Relaxed structures: Fd-3m Si(111) on P-3m1 Ba5Nb4O15(0001)

7 cells of Si(111) on 3 of Ba5Nb4O15(0001), with [2-31] along [1-100]; the film is strained by −1.3% and −1.3% in the plane and +0.7% along its normal. The learned potential PET-MAD placed the film on the substrate, for up to three pairs of terminations. DFT then relaxed up to 6 Å on each side of the interface, with the rest of the substrate held and the rest of the film rigid, and the same atoms of each slab alone.

The interface (Ba30H7Nb24O90Si112), relaxed in r2SCAN+rVV10:
263
Lattice="0 10.0268 0 -8.6835 -5.0134 0 0 0 64" pbc="T T F"
Ba -8.682 -1.667 7.462
Ba -2.893 -1.667 7.462
Ba -5.788 3.347 7.462
O -7.272 -4.188 7.718
O -5.784 -1.636 7.722
O -7.212 0.81 7.721
O -4.378 0.825 7.718
O -1.423 0.81 7.721
O -8.678 3.378 7.722
O -2.889 3.378 7.722
O -4.318 5.823 7.721
O -1.483 5.839 7.718
Nb -5.789 0.001 8.536
Nb -0.001 0.001 8.536
Nb -2.895 5.015 8.536
Ba -5.79 -3.342 9.778
Ba -2.895 1.672 9.778
Ba -0.001 6.685 9.778
O -7.273 -0.859 10.032
O -4.302 -0.856 10.029
O -5.79 1.716 10.031
O -0.002 1.716 10.031
O -7.197 4.158 10.029
O -4.378 4.155 10.032
O -1.408 4.158 10.029
O -2.896 6.729 10.031
O -1.484 9.168 10.032
Nb -2.894 -1.67 11.076
Nb -5.789 3.344 11.076
Nb 0 3.344 11.076
O -7.236 -2.507 12.308
O -4.342 -2.507 12.308
Ba -5.789 0 12.308
O -2.894 0 12.308
Ba 0 0 12.308
O -7.236 2.507 12.308
O -4.342 2.507 12.308
O -1.447 2.507 12.308
O -5.789 5.013 12.308
Ba -2.894 5.013 12.308
O 0 5.013 12.308
O -1.447 7.52 12.308
Nb -5.789 -3.342 13.546
Nb -2.894 1.671 13.546
Nb 0 6.685 13.546
O -7.215 -4.165 14.569
O -5.789 -1.696 14.569
O -7.258 0.848 14.569
O -4.32 0.848 14.569
O -1.469 0.848 14.569
O -2.894 3.317 14.569
O -4.363 5.861 14.569
O -1.426 5.861 14.569
O 0 8.331 14.569
Ba -2.894 -1.671 14.764
Ba -5.789 3.342 14.764
Ba 0 3.342 14.764
Nb -5.789 0 16.041
Nb 0 0 16.041
Nb -2.894 5.013 16.041
O -7.215 -0.823 16.868
O -4.363 -0.823 16.868
O -1.426 -0.823 16.868
O -5.789 1.647 16.868
O 0 1.647 16.868
O -7.258 4.19 16.868
O -4.321 4.19 16.868
O -1.468 4.19 16.868
O -2.894 6.66 16.868
Ba -5.789 -3.342 17.346
Ba -2.894 1.671 17.346
Ba 0 6.685 17.346
Ba -2.894 -1.671 19.022
Ba -5.789 3.342 19.022
Ba 0 3.342 19.022
O -7.258 -4.19 19.5
O -5.789 -1.647 19.5
O -7.215 0.823 19.5
O -4.363 0.823 19.5
O -1.426 0.823 19.5
O -2.894 3.367 19.5
O -4.321 5.837 19.5
O -1.468 5.837 19.5
O 0 8.38 19.5
Nb -5.789 0 20.327
Nb 0 0 20.327
Nb -2.894 5.013 20.327
Ba -5.789 -3.342 21.604
Ba -2.894 1.671 21.604
Ba 0 6.685 21.604
O -7.258 -0.848 21.799
O -4.32 -0.848 21.799
O -1.469 -0.848 21.799
O -5.789 1.696 21.799
O 0 1.696 21.799
O -7.215 4.165 21.799
O -4.363 4.165 21.799
O -1.426 4.165 21.799
O -2.894 6.709 21.799
Nb -2.894 -1.671 22.822
Nb -5.789 3.342 22.822
Nb 0 3.342 22.822
O -7.236 -2.507 24.06
O -4.342 -2.507 24.06
Ba -5.789 0 24.06
O -2.894 0 24.06
Ba 0 0 24.06
O -7.236 2.507 24.06
O -4.342 2.507 24.06
O -1.447 2.507 24.06
O -5.789 5.013 24.06
Ba -2.894 5.013 24.06
O 0 5.013 24.06
O -1.447 7.52 24.06
Nb -5.788 -3.34 25.281
Nb -2.893 1.669 25.281
Nb -0.002 6.684 25.28
O -5.817 -1.708 26.337
O -4.287 0.823 26.328
O -7.26 0.879 26.338
O -1.465 0.878 26.335
O -2.921 3.3 26.338
O -7.188 5.848 26.336
O -1.402 5.843 26.336
O -4.359 5.901 26.329
O -0.037 8.315 26.328
Ba -2.895 -1.671 26.585
Ba -5.789 3.342 26.573
Ba 0 3.343 26.59
Nb -5.796 0.01 27.832
Nb -8.67 5.015 27.828
Nb -2.901 5.001 27.831
O -5.662 1.644 28.624
O -7.322 4.084 28.623
O -4.382 4.3 28.626
O -8.571 -3.385 28.664
O -4.426 -0.892 28.666
O -7.256 -0.716 28.666
O -1.453 -0.735 28.663
O -1.542 4.101 28.665
O -2.806 6.639 28.664
Ba -5.766 -3.309 28.836
Ba -2.877 1.633 28.835
Ba -0.044 6.689 28.832
Si -7.346 1.978 31.807
Si -3.812 2.666 31.831
Si -6.182 5.385 31.834
Si -8.676 -1.669 32.359
Si -4.945 -0.968 32.491
Si -1.247 -0.245 32.527
Si -2.466 6.221 32.507
Si -8.135 -3.858 32.782
Si -7.048 -0.106 32.765
Si -3.341 0.629 32.841
Si -5.782 3.338 32.845
Si -2.158 3.967 32.791
Si -4.652 6.811 32.85
Si -0.658 7.59 32.836
Si -8.29 -3.851 35.181
Si -7.017 -0.273 35.167
Si -3.311 0.453 35.222
Si -5.79 3.323 35.17
Si -2.067 4.056 35.186
Si -4.545 6.9 35.231
Si -0.83 7.618 35.217
Si -6.629 -2.415 35.993
Si -5.386 1.182 35.998
Si -1.655 1.901 35.995
Si -7.845 4.036 36.001
Si -4.14 4.741 36.004
Si -0.4 5.462 35.994
Si -2.893 8.334 36.008
Si -6.616 -2.41 38.355
Si -5.376 1.171 38.355
Si -1.654 1.887 38.355
Si -7.857 4.036 38.355
Si -4.135 4.752 38.355
Si -0.414 5.468 38.355
Si -2.895 8.333 38.355
Si -4.963 -0.978 39.161
Si -1.241 -0.262 39.161
Si -7.444 1.887 39.161
Si -3.722 2.603 39.161
Si -0.001 3.319 39.161
Si -6.203 5.468 39.161
Si -2.482 6.184 39.161
Si -4.962 -0.978 41.514
Si -1.241 -0.261 41.514
Si -7.443 1.887 41.514
Si -3.722 2.603 41.514
Si 0 3.32 41.514
Si -6.203 5.468 41.514
Si -2.481 6.184 41.514
Si -8.271 -3.843 42.319
Si -7.03 -0.262 42.319
Si -3.309 0.454 42.319
Si -5.79 3.319 42.319
Si -2.068 4.035 42.319
Si -4.549 6.9 42.319
Si -0.828 7.617 42.319
Si -8.27 -3.842 44.672
Si -7.03 -0.261 44.672
Si -3.308 0.455 44.672
Si -5.789 3.32 44.672
Si -2.068 4.036 44.672
Si -4.549 6.901 44.672
Si -0.827 7.617 44.672
Si -6.617 -2.41 45.478
Si -5.376 1.171 45.478
Si -1.655 1.887 45.478
Si -7.857 4.035 45.478
Si -4.136 4.752 45.478
Si -0.414 5.468 45.478
Si -2.895 8.333 45.478
Si -6.616 -2.41 47.831
Si -5.376 1.171 47.831
Si -1.654 1.887 47.831
Si -7.857 4.036 47.831
Si -4.135 4.752 47.831
Si -0.414 5.468 47.831
Si -2.895 8.333 47.831
Si -4.963 -0.978 48.637
Si -1.241 -0.262 48.637
Si -7.444 1.887 48.637
Si -3.722 2.603 48.637
Si -0.001 3.319 48.637
Si -6.203 5.468 48.637
Si -2.482 6.184 48.637
Si -4.965 -0.984 50.982
Si -1.244 -0.268 50.982
Si -7.446 1.881 50.982
Si -3.725 2.597 50.982
Si -0.003 3.313 50.982
Si -6.206 5.462 50.982
Si -2.484 6.178 50.982
Si -8.274 -3.848 51.782
Si -7.033 -0.267 51.782
Si -3.312 0.449 51.782
Si -5.793 3.314 51.782
Si -2.071 4.03 51.782
Si -4.552 6.895 51.782
Si -0.831 7.611 51.782
Si -8.272 -3.846 54.129
Si -7.031 -0.266 54.129
Si -3.31 0.451 54.129
Si -5.791 3.315 54.129
Si -2.069 4.032 54.129
Si -4.55 6.896 54.129
Si -0.829 7.613 54.129
Si -6.619 -2.414 54.908
Si -5.378 1.167 54.908
Si -1.657 1.883 54.908
Si -7.859 4.031 54.908
Si -4.138 4.748 54.908
Si -0.416 5.464 54.908
Si -2.897 8.329 54.908
H -6.622 -2.415 56.402
H -5.381 1.166 56.402
H -1.66 1.882 56.402
H -7.862 4.03 56.402
H -4.141 4.747 56.402
H -0.419 5.463 56.402
H -2.9 8.328 56.402

The strained slab of Fd-3m Si(111) alone (H7Si112), relaxed in r2SCAN+rVV10:
119
Lattice="0 10.0268 0 -8.6835 -5.0134 0 0 0 38.4" pbc="T T F"
Si -4.962 -0.95 7.118
Si -1.24 -0.233 7.121
Si -7.442 1.916 7.115
Si -3.72 2.632 7.117
Si 0 3.348 7.12
Si -6.202 5.497 7.12
Si -2.481 6.213 7.112
Si -8.269 -3.814 7.757
Si -7.029 -0.233 7.756
Si -3.308 0.482 7.756
Si -5.788 3.347 7.755
Si -2.067 4.065 7.755
Si -4.546 6.928 7.756
Si -0.826 7.643 7.755
Si -8.277 -3.837 10.129
Si -7.038 -0.257 10.128
Si -3.316 0.459 10.128
Si -5.796 3.325 10.128
Si -2.074 4.04 10.127
Si -4.556 6.904 10.128
Si -0.835 7.622 10.127
Si -6.621 -2.404 10.921
Si -5.382 1.176 10.92
Si -1.661 1.892 10.92
Si -7.863 4.041 10.92
Si -4.141 4.757 10.92
Si -0.421 5.474 10.92
Si -2.901 8.338 10.92
Si -6.626 -2.405 13.28
Si -5.385 1.176 13.28
Si -1.664 1.892 13.28
Si -7.866 4.041 13.28
Si -4.145 4.757 13.28
Si -0.423 5.473 13.28
Si -2.904 8.338 13.28
Si -4.972 -0.973 14.086
Si -1.251 -0.257 14.086
Si -7.453 1.892 14.086
Si -3.732 2.608 14.086
Si -0.01 3.324 14.086
Si -6.213 5.473 14.086
Si -2.491 6.189 14.086
Si -4.972 -0.973 16.439
Si -1.25 -0.256 16.439
Si -7.453 1.892 16.439
Si -3.731 2.608 16.439
Si -0.01 3.325 16.439
Si -6.212 5.473 16.439
Si -2.491 6.189 16.439
Si -8.28 -3.838 17.244
Si -7.04 -0.257 17.244
Si -3.318 0.459 17.244
Si -5.799 3.324 17.244
Si -2.078 4.04 17.244
Si -4.559 6.905 17.244
Si -0.837 7.621 17.244
Si -8.28 -3.837 19.597
Si -7.039 -0.256 19.597
Si -3.318 0.46 19.597
Si -5.799 3.325 19.597
Si -2.077 4.041 19.597
Si -4.558 6.906 19.597
Si -0.837 7.622 19.597
Si -6.626 -2.406 20.403
Si -5.386 1.176 20.403
Si -1.664 1.892 20.403
Si -7.867 4.04 20.403
Si -4.145 4.757 20.403
Si -0.424 5.473 20.403
Si -2.905 8.338 20.403
Si -6.626 -2.405 22.756
Si -5.385 1.176 22.756
Si -1.664 1.892 22.756
Si -7.866 4.041 22.756
Si -4.145 4.757 22.756
Si -0.423 5.473 22.756
Si -2.904 8.338 22.756
Si -4.972 -0.973 23.562
Si -1.251 -0.257 23.562
Si -7.453 1.892 23.562
Si -3.732 2.608 23.562
Si -0.01 3.324 23.562
Si -6.213 5.473 23.562
Si -2.491 6.189 23.562
Si -4.975 -0.979 25.907
Si -1.253 -0.263 25.907
Si -7.456 1.886 25.907
Si -3.734 2.602 25.907
Si -0.013 3.318 25.907
Si -6.215 5.467 25.907
Si -2.494 6.183 25.907
Si -8.283 -3.843 26.707
Si -7.043 -0.262 26.707
Si -3.321 0.454 26.707
Si -5.802 3.319 26.707
Si -2.081 4.035 26.707
Si -4.562 6.9 26.707
Si -0.84 7.616 26.707
Si -8.281 -3.842 29.054
Si -7.041 -0.261 29.054
Si -3.319 0.456 29.054
Si -5.8 3.32 29.054
Si -2.079 4.037 29.054
Si -4.56 6.901 29.054
Si -0.838 7.618 29.054
Si -6.628 -2.41 29.833
Si -5.388 1.171 29.833
Si -1.666 1.888 29.833
Si -7.869 4.036 29.833
Si -4.147 4.752 29.833
Si -0.426 5.469 29.833
Si -2.907 8.333 29.833
H -6.631 -2.41 31.327
H -5.391 1.171 31.327
H -1.669 1.887 31.327
H -7.872 4.035 31.327
H -4.15 4.752 31.327
H -0.429 5.468 31.327
H -2.91 8.333 31.327
